Relaxed structures: amorphous Pb50Ti26La14W10 oxide

A learned potential made each cell by melting and quenching, and DFT then relaxed it at 0 K.

A cell of the glass, with its volume free (La6O61Pb20Ti10W4), relaxed in r2SCAN+rVV10:
101
Lattice="11.8486 0 0 0 11.8486 0 0 0 11.8486" pbc="T T T"
O 10.864 10.741 0.108
Pb 2.839 9.322 0.193
Pb 1.932 1.482 0.402
O 7.382 6.714 0.445
Pb 6.263 0.555 0.538
Ti 9.282 6.84 0.537
O 11.178 6.214 0.559
O 1.021 7.998 0.721
Ti 10.175 0.483 0.792
La 10.333 3.731 0.886
O 4.398 7.891 0.932
O 8.477 1.211 1.054
O 3.282 3.23 1.073
Ti 5.218 3.354 1.136
Pb 6.561 8.728 1.098
O 7.255 3.818 1.424
O 9.266 8.342 1.521
O 11.422 1.544 1.632
O 5.197 5.177 1.734
Ti 0.692 6.368 1.9
Ti 7.162 5.483 2.134
O 9.133 5.631 2.076
La 11.218 9.397 2.241
O 4.35 11.093 2.244
O 5.561 2.003 2.307
O 2.546 6.127 2.262
O 1.573 10.442 2.444
O 0.246 4.605 2.461
Ti 4.335 6.89 2.534
O 9.954 11.375 2.497
O 6.318 7.254 2.791
Pb 2.357 3.86 3.013
O 2.38 1.251 3.08
O 11.733 7.18 3.231
W 2.89 11.4 3.195
O 9.836 3.07 3.438
La 7.639 2.426 3.517
O 3.8 8.273 3.677
Pb 8.285 10.49 3.708
Pb 11.002 1.113 3.828
O 7.439 4.961 3.951
La 10.22 5.305 4.224
O 4.498 5.828 4.299
O 10.182 9.63 4.442
O 8.586 0.541 4.705
O 3.082 11.033 4.944
Pb 2.422 6.782 4.975
Pb 6.542 6.75 5.068
Pb 4.593 3.697 5.367
O 9.464 7.214 5.405
Pb 4.627 9.442 5.556
O 7.205 2.494 6.006
W 10.171 8.712 6.135
O 0.13 8.978 6.212
O 9.276 4.525 6.391
O 3.063 4.849 6.387
O 0.969 2.873 6.556
O 6.023 4.971 6.569
O 3.357 8.018 6.679
O 8.838 9.81 6.723
Pb 7.393 0.237 6.78
Pb 10.398 2.352 6.782
Ti 7.569 4.014 6.874
O 0.24 5.636 7.021
Pb 1.952 0.841 7.167
Ti 1.538 4.441 7.406
O 3.79 2.124 7.624
O 10.319 7.973 7.919
O 9.029 0.907 8.045
O 3.79 10.951 8.021
Pb 4.527 6.319 8.065
La 1.195 7.845 8.064
O 5.885 8.99 8.144
O 7.827 3.847 8.634
O 2.431 5.919 8.587
La 9.995 5.62 8.744
O 7.851 6.646 8.805
O 10.593 3.232 8.852
O 6.098 1.415 8.968
Pb 8.301 8.74 9.022
O 1.469 3.542 9.112
W 4.579 9.772 9.086
O 0.655 0.85 9.153
W 4.535 2.252 9.288
O 4.485 4.047 9.479
O 3.385 8.529 9.653
Pb 10.988 10.967 9.702
Pb 8.331 1.988 9.863
Ti 0.05 2.445 9.851
O 0.251 6.387 9.873
O 0.547 9.079 10.008
O 3.387 1.351 10.305
Pb 6.96 5.255 10.414
O 5.27 10.469 10.562
Pb 2.243 4.982 10.66
O 9.876 7.785 10.78
O 10.539 1.458 10.966
Ti 11.701 7.688 11.005
O 9.176 5.019 11.054
O 5.579 2.53 11.393
O 0.589 3.227 11.49

A cell of the glass, with its volume free (La6O61Pb20Ti10W4), relaxed in r2SCAN+rVV10:
101
Lattice="11.8887 0 0 0 11.8887 0 0 0 11.8887" pbc="T T T"
O 1.624 2.58 0.015
O 6.895 3.894 0.011
O 9.216 5.488 0.082
W 3.638 9.823 0.574
Ti 0.936 4.097 0.689
O 1.962 8.934 0.678
O 2.006 5.57 0.864
Pb 6.406 0.546 1.144
O 9.669 10.334 1.372
La 9.554 3.496 1.505
Ti 6.237 4.069 1.715
Pb 9.729 7.257 1.691
O 4.457 10.958 1.719
O 4.685 3.14 1.886
O 3.992 8.251 1.979
Pb 7.408 9.422 1.961
O 11.867 3.805 2.189
O 6.02 5.858 2.256
O 9.859 1.064 2.444
La 1.456 7.373 2.429
O 0.379 0.155 2.457
O 7.39 3.063 2.625
W 10.575 11.244 2.62
O 9.16 5.436 2.88
O 7.186 11.347 2.94
Ti 4.666 6.938 3.053
O 11.747 9.619 3.052
O 11.332 6.736 3.375
O 3.103 6.155 3.569
Ti 4.52 2.708 3.721
O 8.615 8.276 3.748
Pb 1.804 10.767 3.784
La 0.216 2.2 3.981
O 9.975 3.3 4.053
O 5.526 1.29 4.198
O 2.784 2.488 4.17
Ti 10.643 5.035 4.227
O 9.882 11.034 4.28
La 8.218 1.27 4.383
O 5.542 7.596 4.417
La 7.587 6.372 4.482
O 5.188 4.138 4.562
Pb 10.633 8.563 4.73
Pb 5.267 11.025 4.734
O 0.401 4.44 4.913
O 1.631 8.36 4.854
O 1.022 0.33 5.292
Pb 2.583 4.935 5.416
O 9.678 5.613 5.618
O 10.499 1.393 5.855
O 7.103 11.545 5.994
O 7.651 2.507 6.351
Pb 2.647 1.745 6.574
O 0.475 10.075 6.574
Ti 11.515 0.028 6.682
O 4.12 0.146 6.748
Pb 6.243 4.279 6.657
W 1.527 8.58 6.676
O 1.891 6.64 6.846
O 7.438 6.846 6.861
Pb 8.284 9.966 6.956
Pb 9.674 3.1 7.099
O 3.059 9.205 7.259
O 4.775 2.937 7.635
Pb 9.622 7.015 7.64
Pb 5.424 7.555 7.592
O 10.04 11.16 7.606
La 6.138 0.874 7.839
O 0.422 0.836 8.008
O 0.452 8.023 8.176
O 2.081 4.453 8.529
O 4.746 5.529 8.638
Ti 1.226 6.198 8.595
Pb 2.895 11.285 8.849
Ti 3.862 3.984 8.936
O 7.625 10.962 8.938
O 8.553 1.849 8.99
O 11.452 5.595 9.032
O 2.929 1.839 9.332
O 7.89 4.402 9.438
O 6.573 8.426 9.372
O 5.058 11.144 9.36
Pb 0.781 2.651 9.585
Pb 9.549 11.782 9.742
O 9.311 6.991 9.873
O 2.039 6.982 10.027
O 6.108 2.015 10.082
Ti 6.33 10.085 10.104
W 7.664 2.845 10.357
Pb 0.656 8.791 10.638
Pb 7.341 6.364 10.674
O 3.923 4.01 10.756
Ti 10.594 5.918 10.789
O 4.812 9.117 11.326
O 11.433 4.271 11.42
Pb 3.727 6.196 11.39
O 2.91 11.057 11.38
Pb 3.689 1.823 11.519
O 8.757 2.062 11.586
O 7.064 10.683 11.681
O 11.516 7.141 11.762

A cell of the glass, with its volume free (La4O60Pb20Ti11W4), relaxed in r2SCAN+rVV10:
99
Lattice="11.924 0 0 0 11.924 0 0 0 11.924" pbc="T T T"
O 6.753 10.159 0.052
O 1.132 5.43 0.336
O 3.586 7.331 0.318
Ti 8.728 7.553 0.309
O 2.299 10.054 0.32
O 9.755 6.059 0.547
O 6.977 7.087 0.53
Ti 1.729 7.089 0.598
Ti 0.549 9.821 0.656
Pb 5.002 11.223 0.802
Pb 5.165 5.738 0.859
O 8.579 0.697 0.969
O 9.337 9.074 1.087
O 0.378 8.134 1.512
O 0.207 10.815 2.095
Pb 2.14 4.327 2.333
Pb 9.832 5.003 2.568
O 2.15 6.68 2.588
Ti 8.314 0.478 2.742
O 6.366 0.873 2.719
Pb 6.789 3.233 2.71
O 3.656 0.983 2.879
O 5.347 7.467 2.883
Pb 3.362 8.695 2.852
O 0.124 4.981 3.116
O 10.381 7.119 3.225
La 10.268 9.637 3.203
O 10.155 0.393 3.306
O 8.048 10.701 3.304
Ti 0.278 7.034 3.4
Pb 1.251 0.286 3.733
O 7.274 5.416 3.78
O 8.443 2.132 3.883
W 4.952 0.945 4.103
O 0.495 8.734 4.111
O 5.069 10.831 4.113
O 5.281 2.789 4.314
W 6.048 6.612 4.303
Ti 10.209 1.571 4.746
O 11.019 3.169 4.749
O 2.045 3.965 4.843
Ti 0.394 4.543 5.105
O 3.733 8.615 5.141
O 4.757 5.777 5.166
O 0.494 6.387 5.174
O 2.09 10.687 5.229
Pb 7.282 10.45 5.406
O 11.617 0.456 5.481
O 6.519 0.648 5.482
O 6.692 7.749 5.516
O 9.765 10.046 5.54
Ti 3.888 10.494 5.514
O 3.872 0.675 5.586
Pb 1.302 8.556 6.119
Pb 7.425 2.402 6.331
O 9.361 1.055 6.353
Pb 3.68 3.479 6.402
Ti 10.61 11.179 6.605
O 0.09 4.439 7.014
La 4.61 7.632 7.172
O 4.568 10.14 7.161
O 0.115 10.249 7.215
O 1.71 2.406 7.274
Pb 1.859 11.918 7.783
O 4.208 5.405 7.862
W 0.169 2.956 8.118
Pb 8.375 8.466 8.156
O 10.193 2.904 8.254
O 9.683 11.183 8.267
Ti 9.412 1.129 8.508
O 7.667 1.411 8.48
O 6.521 7.254 8.466
O 11.824 1.054 8.56
Pb 6.244 4.922 8.823
Pb 5.597 11.537 8.784
O 4.583 2.943 9.169
O 7.119 9.999 9.159
O 3.639 7.965 9.379
Pb 11.649 9.134 9.396
O 1.72 10.184 9.38
O 0.741 3.505 9.703
Pb 3.052 5.734 9.821
O 2.604 1.15 10.276
O 9.631 1.008 10.38
O 8.68 8.167 10.514
Ti 2.802 9.309 10.469
O 4.388 10.252 10.545
O 5.217 5.744 10.58
La 5.938 8.336 10.617
W 3.982 2.2 10.675
Pb 11.199 5.146 10.91
O 1.242 8.037 10.969
Pb 11.9 1.261 11.081
O 11.33 10.445 11.224
La 8.757 10.7 11.21
O 5.325 1.212 11.387
Pb 8.591 2.572 11.556
O 3.509 3.487 11.806
O 10.674 3.206 11.881

A cell of the glass, with its volume free (La6O60Pb19Ti10W4), relaxed in r2SCAN+rVV10:
99
Lattice="11.9339 0 0 0 11.9339 0 0 0 11.9339" pbc="T T T"
O 7.442 6.035 0.034
O 9.806 1.95 0.083
La 0.311 2.432 0.107
Pb 2.938 7.9 0.348
O 5.676 8.294 0.273
O 1.069 6.204 0.384
Pb 5.324 1.098 0.618
La 3.436 4.369 0.806
Ti 5.856 6.608 0.879
O 5.829 4.589 1.411
Pb 8.686 4.708 1.484
O 4.032 6.606 1.786
O 1.367 3.601 1.916
O 0.824 11.119 1.864
Pb 9.09 0.613 2.002
O 6.886 2.037 2.004
O 9.455 6.805 2.117
Pb 11.931 5.404 2.244
O 11.336 1.415 2.297
O 4.175 2.829 2.632
O 6.736 6.99 2.594
O 2.683 8.677 2.6
Pb 0.214 9.022 2.645
Pb 5.735 9.247 2.553
Ti 5.923 3.397 2.75
O 10.435 10.91 3.164
W 0.332 0.229 3.396
O 5.371 11.831 3.365
O 1.691 6.062 3.458
Ti 8.557 7.559 3.49
O 7.873 9.375 3.486
O 1.927 1.002 3.688
Ti 3.143 7.053 3.69
Pb 2.384 3.305 3.922
O 4.217 5.5 4.133
O 6.592 4.318 4.153
Ti 5.954 6.143 4.348
O 8.147 0.031 4.351
O 5.13 7.949 4.387
O 9.991 8.454 4.448
Pb 3.019 10.206 4.434
Ti 9.353 10.18 4.411
O 0.789 10.465 4.363
W 6.387 0.121 4.783
O 8 6.532 4.849
O 11.459 0.831 4.962
O 2.57 8.048 5.207
O 6.054 1.691 5.582
O 6.025 10.762 5.941
O 5.827 6.063 6.218
O 9.64 10.623 6.195
Pb 9.871 1.047 6.545
Pb 4.671 4.046 6.615
La 5.425 8.383 6.818
Pb 1.457 0.571 6.852
O 3.415 10.079 7.053
La 7.972 5.699 7.184
Pb 1.831 8.357 7.265
Pb 9.924 8.67 7.262
O 2.366 2.451 7.534
Pb 0.42 3.779 7.535
O 11.67 1.664 7.611
O 7.764 8.16 7.552
O 9.961 4.459 7.742
O 3.6 7.21 7.781
Pb 6.865 1.517 7.865
O 6.597 3.731 7.877
O 4.816 0.855 8.245
Ti 4.17 11.053 8.435
O 4.15 4.518 8.873
O 5.368 9.819 8.992
O 5.842 6.738 9.059
O 9.624 0.514 9.32
Ti 4.001 6.239 9.319
O 10.26 9.769 9.319
Ti 10.089 4.727 9.528
O 8.557 5.829 9.524
O 2.824 11.569 9.494
La 3.244 2.208 9.681
O 11.269 6.241 9.732
O 11.756 3.747 9.806
O 8.651 3.135 9.905
O 2.168 6.519 9.857
Pb 6.973 8.502 9.923
La 6.454 4.539 10.278
W 8.816 1.464 10.585
Ti 0.885 5.506 10.599
W 10.646 10.668 10.815
O 0.053 11.895 10.804
O 7.109 1.038 10.883
O 1.984 3.98 10.956
O 4.632 5.945 11.232
O 4.916 2.888 11.255
Pb 9.687 7.103 11.393
O 9.191 11.338 11.678
O 2.333 1.396 11.809
O 10.213 4.908 11.782
Pb 2.109 11.189 11.77
O 11.294 9.432 11.882

A cell of the glass, with its volume free (La6O61Pb20Ti10W4), relaxed in r2SCAN+rVV10:
101
Lattice="11.998 0 0 0 11.998 0 0 0 11.998" pbc="T T T"
O 7.106 3.419 0.482
O 9.315 7.864 0.583
O 9.709 4.386 0.79
Pb 11.807 10.576 0.873
Pb 5.446 10.415 1.194
Ti 8.394 9.228 1.264
O 4.239 3.486 1.537
O 6.513 8.442 1.51
O 9.212 1.337 1.583
Pb 3.302 7.176 1.708
O 0.242 0.522 1.949
O 7.431 11.132 1.859
O 9.807 10.336 1.988
Pb 10.267 5.963 2.358
Pb 2 2.701 2.623
O 3.096 0.324 2.696
O 5.091 6.143 2.696
O 2.916 9.256 2.674
Ti 8.881 11.987 2.679
La 8.33 3.295 2.844
O 7.971 5.772 2.815
Ti 4.779 4.3 3.053
O 1.632 6.42 3.127
Ti 6.92 7.224 3.051
O 8.364 8.494 3.177
O 5.055 10.535 3.49
W 3.176 10.811 3.634
Ti 0.171 0.324 3.723
O 10.33 4.126 3.682
O 6.128 3.391 3.889
O 7.946 0.891 3.978
O 3.317 3.956 4.018
Pb 10.383 9.166 4.089
O 1.188 10.795 4.115
O 10.377 11.894 4.061
O 0.92 1.751 4.458
Pb 5.679 1.027 4.563
O 6.254 7.576 4.66
W 1.059 6.658 4.815
O 11.289 6.743 4.776
O 8.31 3.288 5.413
O 3.384 11.158 5.398
O 1.661 8.169 5.571
La 6.579 9.694 5.57
O 9.072 9.798 5.77
Pb 10.443 4.316 5.93
O 1.451 5.281 5.852
Pb 4.335 6.924 5.92
La 9.236 0.301 6.15
O 6.11 5.312 6.112
W 6.778 3.679 6.325
O 6.849 11.934 6.39
O 5.504 2.403 6.469
Pb 2.817 3.408 6.572
O 4.695 8.984 6.641
La 1.463 10.413 6.649
O 11.581 11.848 6.963
O 10.273 2.15 7.077
O 9.452 6.907 7.119
Ti 9.4 8.63 7.337
O 11.282 9.207 7.385
O 0.797 3.131 7.513
Ti 11.861 1.564 7.703
O 7.51 8.882 7.661
O 1.967 0.487 8.022
O 7.404 3.76 7.962
O 4.583 6.698 8.25
Pb 7.29 6.376 8.32
Pb 0.501 7.473 8.322
Pb 6.705 0.624 8.527
O 2.954 4.504 8.626
O 2.105 9.149 8.645
O 8.762 11.386 8.789
La 4.6 9.062 8.927
O 9.438 8.745 9.322
O 6.221 10.656 9.388
La 10.957 10.764 9.382
O 11.844 1.255 9.479
Pb 1.081 4.082 9.635
Ti 3.714 5.937 9.694
Ti 7.705 9.576 9.664
W 2.199 0.485 9.834
O 6.771 8.057 10.028
O 3.778 11.733 10.01
O 1.917 6.412 10.2
O 11.855 8.624 10.3
O 8.125 5.486 10.496
O 2.337 2.125 10.57
O 9.265 2.496 10.721
O 4.798 4.878 10.744
Pb 10.16 7.017 10.719
O 1.161 11.314 10.746
O 4.219 7.533 10.76
Pb 1.954 8.645 10.983
Pb 8.24 0.43 11.514
Ti 8.525 3.978 11.493
O 8.06 9.976 11.506
O 10.442 11.797 11.525
Pb 5.039 2.847 11.564
Pb 11.218 1.953 11.746
Pb 6.24 6.564 11.709

A cell of the glass, with its volume free (La6O61Pb20Ti10W4), relaxed in r2SCAN+rVV10:
101
Lattice="11.9024 0 0 0 11.9024 0 0 0 11.9024" pbc="T T T"
O 2.66 10.247 0.034
O 9.749 1.505 0.224
O 4.412 2.883 0.279
O 2.451 4.973 0.493
Ti 11.604 1.119 0.645
O 11.117 11.078 0.635
O 5.155 8.933 0.689
Pb 2.668 7.239 0.802
Pb 6.216 1.645 0.896
O 11.834 3.138 0.906
O 7.007 4.167 0.956
O 0.473 7.917 1.042
Ti 4.121 10.288 1.215
O 4.428 0.199 1.289
Pb 9.565 3.435 1.299
O 7.923 8.919 1.268
O 1.464 0.789 1.404
Ti 3.774 4.118 1.421
Pb 8.98 11.277 1.509
Pb 0.944 10.245 1.881
O 4.731 5.279 2.463
O 9.832 6.787 2.495
Ti 11.66 7.121 2.52
Ti 8.7 8.283 2.729
O 10.767 1.177 2.767
O 3.046 3.203 2.834
O 3.536 9.823 2.827
Pb 5.288 7.587 2.932
O 5.66 1.86 3.172
Pb 0.72 3.517 3.242
O 0.805 5.801 3.163
O 9.568 9.768 3.294
Pb 3.398 0.968 3.414
O 7.433 7.574 3.802
O 0.109 8.276 3.84
Pb 8.176 5.206 3.991
Ti 10.031 1.795 4.269
O 8.312 1.194 4.439
O 10.123 3.597 4.374
La 4.568 4.187 4.623
Ti 6.466 1.681 4.814
Pb 11.261 10.368 4.792
O 3.893 7.64 5.061
Pb 3.9 10.016 5.335
O 4.375 1.925 5.424
O 6.717 3.393 5.385
La 1.501 7.077 5.359
O 2.501 4.847 5.564
O 1.718 0.103 5.8
O 10.844 1.091 5.789
O 5.721 5.943 5.842
O 0.937 2.979 5.954
O 8.776 5.634 6.029
O 6.399 0.379 6.096
O 1.733 9.383 6.126
O 9.907 10.05 6.471
Ti 0.709 1.199 6.66
Pb 10.451 4.291 6.73
La 8.689 0.116 6.846
W 4.772 7.2 6.844
O 11.672 7.067 6.911
O 5.423 8.837 6.921
W 2.315 3.757 7.117
Pb 9.531 7.829 7.231
O 4.107 3.893 7.423
Pb 4.689 1.106 7.549
O 8.744 2.803 7.521
La 7.173 4.59 7.488
O 3.068 7.13 7.528
Ti 1.698 10.59 7.497
O 3.417 11.013 7.746
O 2.141 2.047 7.859
O 0.325 11.819 7.993
O 1.512 4.816 8.297
O 5.57 6.49 8.385
O 7.067 11.157 8.504
O 9.222 5.581 8.715
La 0.821 7.18 9.013
O 9.506 0.209 9.065
O 1.363 9.586 9.08
O 10.479 7.924 9.634
Pb 9.713 2.501 9.65
O 6.637 4.231 9.909
Pb 4.207 5.413 9.899
Pb 3.605 9.38 9.883
La 11.135 10.781 10.053
W 7.667 11.738 10.077
O 7.632 1.645 10.202
Ti 9.861 6.242 10.229
O 11.598 5.629 10.512
O 2.816 7.297 10.467
O 0.268 0.95 10.847
Pb 0.963 3.841 10.941
O 8.82 10.565 10.968
O 6.253 11.387 11.145
O 9.099 4.45 11.2
Pb 6.945 8.65 11.178
O 8.289 6.716 11.28
W 7.222 5.101 11.363
Pb 2.793 0.837 11.503
O 5.742 6.224 11.486
